Relaxed structures: R32 Ni3Se2(10-11) on Pmmn Cu3Al(001)

5 cells of Ni3Se2(10-11) on 4 of Cu3Al(001), with [1-10-1] along [100]; the film is strained by −0.2% and −2.8% in the plane and +1.7% along its normal. The learned potential PET-MAD placed the film on the substrate, for up to three pairs of terminations. DFT then relaxed up to 6 Å on each side of the interface, with the rest of the substrate held and the rest of the film rigid, and the same atoms of each slab alone.

The interface (24 Al, 72 Cu, 45 Ni and 30 Se atoms), relaxed in r2SCAN+rVV10:
171
Lattice="4.1751 0 0 0 20.3843 0 0 0 38.4" pbc="T T F"
Cu 2.086 1.264 7.021
Cu 2.086 3.83 7.02
Cu 2.086 6.36 7.021
Cu 2.086 8.926 7.02
Cu 2.086 11.456 7.021
Cu 2.086 14.022 7.02
Cu 2.086 16.552 7.021
Cu 2.086 19.118 7.02
Al 4.174 2.549 7.543
Al 4.174 7.645 7.543
Al 4.174 12.741 7.543
Al 4.174 17.837 7.543
Cu 0 -0.002 7.622
Cu 0 5.094 7.622
Cu 0 10.19 7.622
Cu 0 15.286 7.622
Al 2.089 0 9.164
Cu 2.088 2.547 9.178
Al 2.089 5.096 9.164
Cu 2.088 7.643 9.178
Al 2.089 10.192 9.164
Cu 2.088 12.739 9.178
Al 2.089 15.288 9.164
Cu 2.088 17.835 9.178
Cu 0 1.281 9.869
Cu 4.175 3.815 9.87
Cu 0 6.377 9.869
Cu 4.175 8.911 9.87
Cu 0 11.474 9.869
Cu 4.175 14.007 9.87
Cu 0 16.57 9.869
Cu 4.175 19.103 9.87
Cu 2.088 1.276 11.349
Cu 2.088 3.819 11.348
Cu 2.088 6.372 11.349
Cu 2.088 8.915 11.348
Cu 2.088 11.468 11.349
Cu 2.088 14.011 11.348
Cu 2.088 16.564 11.349
Cu 2.088 19.107 11.348
Cu 0 0 12.078
Al 0 2.548 12.091
Cu 0 5.096 12.078
Al 0 7.644 12.091
Cu 0 10.192 12.078
Al 0 12.74 12.091
Cu 0 15.288 12.078
Al 0 17.836 12.091
Al 2.088 0 13.544
Al 2.088 5.096 13.544
Al 2.088 10.192 13.544
Al 2.088 15.288 13.544
Cu 2.088 2.548 13.556
Cu 2.088 7.644 13.556
Cu 2.088 12.74 13.556
Cu 2.088 17.836 13.556
Cu 0.003 1.27 14.314
Cu 0.008 3.83 14.306
Cu 0.002 6.362 14.312
Cu 0.001 8.925 14.304
Cu 0.005 11.455 14.299
Cu 0.002 14.019 14.31
Cu 0.005 16.559 14.307
Cu 0.004 19.117 14.315
Cu 2.102 11.465 15.749
Cu 2.106 1.271 15.811
Cu 2.11 3.833 15.764
Cu 2.101 6.368 15.782
Cu 2.102 8.916 15.786
Cu 2.1 14.002 15.795
Cu 2.104 16.565 15.78
Cu 2.102 19.105 15.779
Al 0.033 2.561 16.505
Cu 0.027 5.108 16.523
Al 0.017 7.628 16.504
Cu 0.021 10.2 16.505
Al 0.02 12.722 16.498
Cu 0.017 15.278 16.5
Al 0.029 17.854 16.515
Cu 0.018 20.37 16.523
Cu 2.149 7.64 18.047
Al 2.125 10.224 18.034
Cu 2.136 12.703 18.034
Al 2.144 15.286 18.047
Cu 2.168 2.593 18.056
Al 2.143 5.099 18.053
Cu 2.14 17.825 18.07
Al 2.15 20.344 18.052
Cu 0.154 1.291 18.612
Cu 0.105 8.919 18.591
Cu 0.059 16.52 18.603
Cu 0.072 3.81 18.672
Cu 0.048 11.447 18.743
Cu 0.146 14.014 18.656
Cu 0.146 6.43 18.781
Cu 0.097 19.104 18.822
Ni 1.41 0.11 20.521
Ni 1.577 16.39 20.493
Ni 1.514 4.183 20.59
Ni 1.438 8.153 20.558
Ni 1.453 12.372 20.557
Se 3.434 1.211 20.743
Se 3.548 5.23 20.733
Se 3.459 9.288 20.745
Se 3.491 13.403 20.74
Se 3.589 17.494 20.685
Ni 3.611 11.339 21.698
Ni 3.662 15.443 21.728
Ni 3.598 19.518 21.683
Ni 3.63 3.205 21.781
Ni 3.596 7.246 21.757
Ni 0.466 1.143 22.789
Ni 0.488 5.213 22.823
Ni 0.463 9.291 22.787
Se 1.551 11.328 22.811
Ni 0.493 13.379 22.786
Se 1.597 15.427 22.814
Ni 0.496 17.465 22.788
Se 1.558 19.499 22.812
Se 1.57 3.173 22.862
Se 1.553 7.25 22.851
Ni 1.484 0.162 24.932
Se 3.563 1.228 24.874
Ni 1.484 4.244 24.949
Se 3.559 5.311 24.884
Ni 1.483 8.327 24.941
Se 3.562 9.389 24.873
Ni 1.489 12.392 24.927
Se 3.57 13.462 24.865
Ni 1.488 16.475 24.932
Se 3.566 17.54 24.869
Ni 3.585 3.256 25.984
Ni 3.585 7.332 25.984
Ni 3.585 11.409 25.984
Ni 3.585 15.486 25.984
Ni 3.585 19.563 25.984
Ni 0.429 1.209 27.039
Ni 0.429 5.286 27.039
Ni 0.429 9.363 27.039
Ni 0.429 13.44 27.039
Ni 0.429 17.516 27.039
Se 1.535 3.231 27.074
Se 1.535 7.308 27.074
Se 1.535 11.385 27.074
Se 1.535 15.462 27.074
Se 1.535 19.539 27.074
Se 3.504 1.327 29.102
Se 3.504 5.403 29.102
Se 3.504 9.48 29.102
Se 3.504 13.557 29.102
Se 3.504 17.634 29.102
Ni 1.455 0.183 29.152
Ni 1.455 4.26 29.152
Ni 1.455 8.337 29.152
Ni 1.455 12.414 29.152
Ni 1.455 16.49 29.152
Ni 3.537 3.374 30.256
Ni 3.537 7.45 30.256
Ni 3.537 11.527 30.256
Ni 3.537 15.604 30.256
Ni 3.537 19.681 30.256
Ni 0.513 1.388 31.097
Ni 0.513 5.465 31.097
Ni 0.513 9.542 31.097
Ni 0.513 13.619 31.097
Ni 0.513 17.696 31.097
Se 1.476 3.419 31.432
Se 1.476 7.496 31.432
Se 1.476 11.573 31.432
Se 1.476 15.649 31.432
Se 1.476 19.726 31.432

The strained slab of R32 Ni3Se2(10-11) alone (45 Ni and 30 Se atoms), relaxed in r2SCAN+rVV10:
75
Lattice="4.1751 0 0 0 20.3843 0 0 0 24" pbc="T T F"
Se 3.783 1.139 6.56
Se 3.783 5.216 6.56
Se 3.783 9.293 6.56
Se 3.783 13.37 6.56
Se 3.783 17.447 6.56
Ni 1.695 0.199 6.872
Ni 1.695 4.276 6.872
Ni 1.695 8.352 6.872
Ni 1.695 12.429 6.872
Ni 1.695 16.506 6.872
Ni 3.737 3.17 7.743
Ni 3.737 7.246 7.743
Ni 3.737 11.323 7.743
Ni 3.737 15.4 7.743
Ni 3.737 19.477 7.743
Ni 0.512 1.128 8.829
Ni 0.512 5.205 8.829
Ni 0.512 9.282 8.829
Ni 0.512 13.359 8.829
Ni 0.512 17.436 8.829
Se 1.663 3.135 8.876
Se 1.663 7.211 8.876
Se 1.663 11.288 8.876
Se 1.663 15.365 8.876
Se 1.663 19.442 8.876
Se 3.615 1.206 10.898
Se 3.615 5.283 10.898
Se 3.615 9.36 10.898
Se 3.615 13.437 10.898
Se 3.615 17.514 10.898
Ni 1.533 0.142 10.96
Ni 1.533 4.219 10.96
Ni 1.533 8.296 10.96
Ni 1.533 12.372 10.96
Ni 1.533 16.449 10.96
Ni 3.636 3.228 12.014
Ni 3.636 7.305 12.014
Ni 3.636 11.382 12.014
Ni 3.636 15.459 12.014
Ni 3.636 19.536 12.014
Ni 0.48 1.182 13.069
Se 1.586 3.204 13.104
Ni 0.48 5.259 13.069
Se 1.586 7.281 13.104
Ni 0.48 9.335 13.069
Se 1.586 11.358 13.104
Ni 0.48 13.412 13.069
Se 1.586 15.435 13.104
Ni 0.48 17.489 13.069
Se 1.586 19.512 13.104
Se 3.555 1.299 15.132
Se 3.555 5.376 15.132
Se 3.555 9.453 15.132
Se 3.555 13.53 15.132
Se 3.555 17.607 15.132
Ni 1.506 0.156 15.182
Ni 1.506 4.233 15.182
Ni 1.506 8.309 15.182
Ni 1.506 12.386 15.182
Ni 1.506 16.463 15.182
Ni 3.588 3.346 16.286
Ni 3.588 7.423 16.286
Ni 3.588 11.5 16.286
Ni 3.588 15.577 16.286
Ni 3.588 19.654 16.286
Ni 0.564 1.361 17.127
Ni 0.564 5.438 17.127
Ni 0.564 9.515 17.127
Ni 0.564 13.591 17.127
Ni 0.564 17.668 17.127
Se 1.527 3.392 17.462
Se 1.527 7.468 17.462
Se 1.527 11.545 17.462
Se 1.527 15.622 17.462
Se 1.527 19.699 17.462

The interface (24 Al, 72 Cu, 45 Ni and 30 Se atoms), relaxed in r2SCAN+rVV10:
171
Lattice="4.1751 0 0 0 20.3843 0 0 0 38.4" pbc="T T F"
Cu 2.089 2.546 7.034
Al 2.087 5.094 6.989
Cu 2.089 7.642 7.034
Al 2.087 10.19 6.989
Cu 2.089 12.738 7.034
Al 2.087 15.286 6.989
Cu 2.089 17.834 7.034
Al 2.087 20.382 6.989
Cu 0 1.275 7.634
Cu 0.001 3.814 7.635
Cu 0 6.371 7.634
Cu 0.001 8.91 7.635
Cu 0 11.467 7.634
Cu 0.001 14.006 7.635
Cu 0 16.564 7.634
Cu 0.001 19.102 7.635
Cu 2.086 1.273 9.18
Cu 2.088 3.821 9.18
Cu 2.086 6.369 9.18
Cu 2.088 8.917 9.18
Cu 2.086 11.465 9.18
Cu 2.088 14.013 9.18
Cu 2.086 16.561 9.18
Cu 2.088 19.109 9.18
Cu 0 -0.001 9.866
Al 4.175 2.548 9.889
Cu 0 5.095 9.866
Al 4.175 7.644 9.889
Cu 0 10.191 9.866
Al 4.175 12.74 9.889
Cu 0 15.287 9.866
Al 4.175 17.836 9.889
Al 2.087 0 11.374
Cu 2.088 2.546 11.371
Al 2.087 5.096 11.374
Cu 2.088 7.643 11.371
Al 2.087 10.192 11.374
Cu 2.088 12.739 11.371
Al 2.087 15.288 11.374
Cu 2.088 17.835 11.371
Cu 0 1.27 12.106
Cu 0 3.826 12.106
Cu 0 6.366 12.106
Cu 0 8.922 12.106
Cu 0 11.462 12.106
Cu 0 14.019 12.106
Cu 0 16.558 12.106
Cu 0 19.115 12.106
Cu 2.088 1.278 13.555
Cu 2.088 3.818 13.555
Cu 2.088 6.374 13.555
Cu 2.088 8.914 13.555
Cu 2.088 11.471 13.555
Cu 2.088 14.01 13.555
Cu 2.088 16.567 13.555
Cu 2.088 19.106 13.555
Cu 4.169 -0.001 14.293
Al 0.001 2.553 14.319
Cu 4.17 5.092 14.309
Al 4.172 7.636 14.315
Cu 0.001 10.193 14.311
Al 4.17 12.739 14.317
Cu 0.001 15.29 14.305
Al 4.172 17.838 14.316
Cu 2.083 2.55 15.814
Al 2.078 5.082 15.797
Cu 2.079 7.633 15.822
Al 2.088 10.209 15.782
Cu 2.071 12.743 15.826
Al 2.09 15.296 15.787
Cu 2.077 17.84 15.795
Al 2.076 20.366 15.795
Cu 0.001 1.251 16.498
Cu 4.159 6.33 16.537
Cu 0.009 8.931 16.505
Cu 4.165 11.478 16.544
Cu 4.169 14.018 16.528
Cu 0.01 16.579 16.539
Cu 4.152 19.101 16.531
Cu 4.173 3.84 16.556
Cu 2.118 1.261 18.023
Cu 2.141 8.954 18.012
Cu 2.145 14.054 18.042
Cu 2.115 16.583 18.014
Cu 2.092 19.066 18.05
Cu 2.113 3.791 18.076
Cu 2.133 6.345 18.059
Cu 2.131 11.458 18.063
Cu 0.07 0.005 18.625
Al 0.032 2.489 18.634
Al 0.106 7.644 18.59
Cu 0.066 15.293 18.617
Cu 0.065 10.173 18.655
Al 0.172 12.784 18.741
Cu 0.124 5.118 18.809
Al 0.045 17.845 18.825
Ni 1.178 19.163 20.539
Ni 1.227 3.009 20.592
Ni 1.154 6.858 20.607
Ni 1.146 11.132 20.606
Se 3.267 4.054 20.725
Ni 1.207 14.934 20.722
Se 3.24 16.048 20.713
Se 3.19 20.311 20.72
Se 3.155 8.041 20.75
Se 3.164 12.163 20.794
Ni 3.322 18.17 21.618
Ni 3.336 1.962 21.744
Ni 3.317 10.075 21.74
Ni 3.299 6.012 21.843
Ni 3.296 14.116 21.942
Se 1.271 1.902 22.84
Ni 0.183 3.943 22.847
Ni 0.169 8.032 22.829
Ni 0.168 16.177 22.841
Se 1.27 18.199 22.791
Ni 0.168 20.233 22.777
Se 1.251 5.98 22.925
Se 1.265 10.049 22.861
Ni 0.17 12.064 22.87
Se 1.238 14.108 22.985
Se 3.246 4.016 24.917
Se 3.248 8.108 24.916
Se 3.24 12.168 24.931
Se 3.245 16.273 24.915
Ni 1.177 19.254 24.949
Se 3.262 20.322 24.89
Ni 1.168 2.948 24.974
Ni 1.166 7.051 24.998
Ni 1.166 11.099 24.987
Ni 1.163 15.218 25.017
Ni 3.267 1.97 26.03
Ni 3.267 6.047 26.03
Ni 3.267 10.124 26.03
Ni 3.267 14.201 26.03
Ni 3.267 18.277 26.03
Se 1.217 1.946 27.12
Ni 0.112 4 27.086
Se 1.217 6.023 27.12
Ni 0.112 8.077 27.086
Se 1.217 10.1 27.12
Ni 0.112 12.154 27.086
Se 1.217 14.176 27.12
Ni 0.112 16.231 27.086
Se 1.217 18.253 27.12
Ni 0.112 20.308 27.086
Se 3.187 0.041 29.148
Se 3.187 4.118 29.148
Se 3.187 8.195 29.148
Se 3.187 12.272 29.148
Se 3.187 16.348 29.148
Ni 1.138 2.974 29.198
Ni 1.138 7.051 29.198
Ni 1.138 11.128 29.198
Ni 1.138 15.205 29.198
Ni 1.138 19.282 29.198
Ni 3.22 2.088 30.302
Ni 3.22 6.165 30.302
Ni 3.22 10.242 30.302
Ni 3.22 14.319 30.302
Ni 3.22 18.396 30.302
Ni 0.195 0.103 31.144
Ni 0.195 4.179 31.144
Ni 0.195 8.256 31.144
Ni 0.195 12.333 31.144
Ni 0.195 16.41 31.144
Se 1.158 2.133 31.478
Se 1.158 6.21 31.478
Se 1.158 10.287 31.478
Se 1.158 14.364 31.478
Se 1.158 18.441 31.478
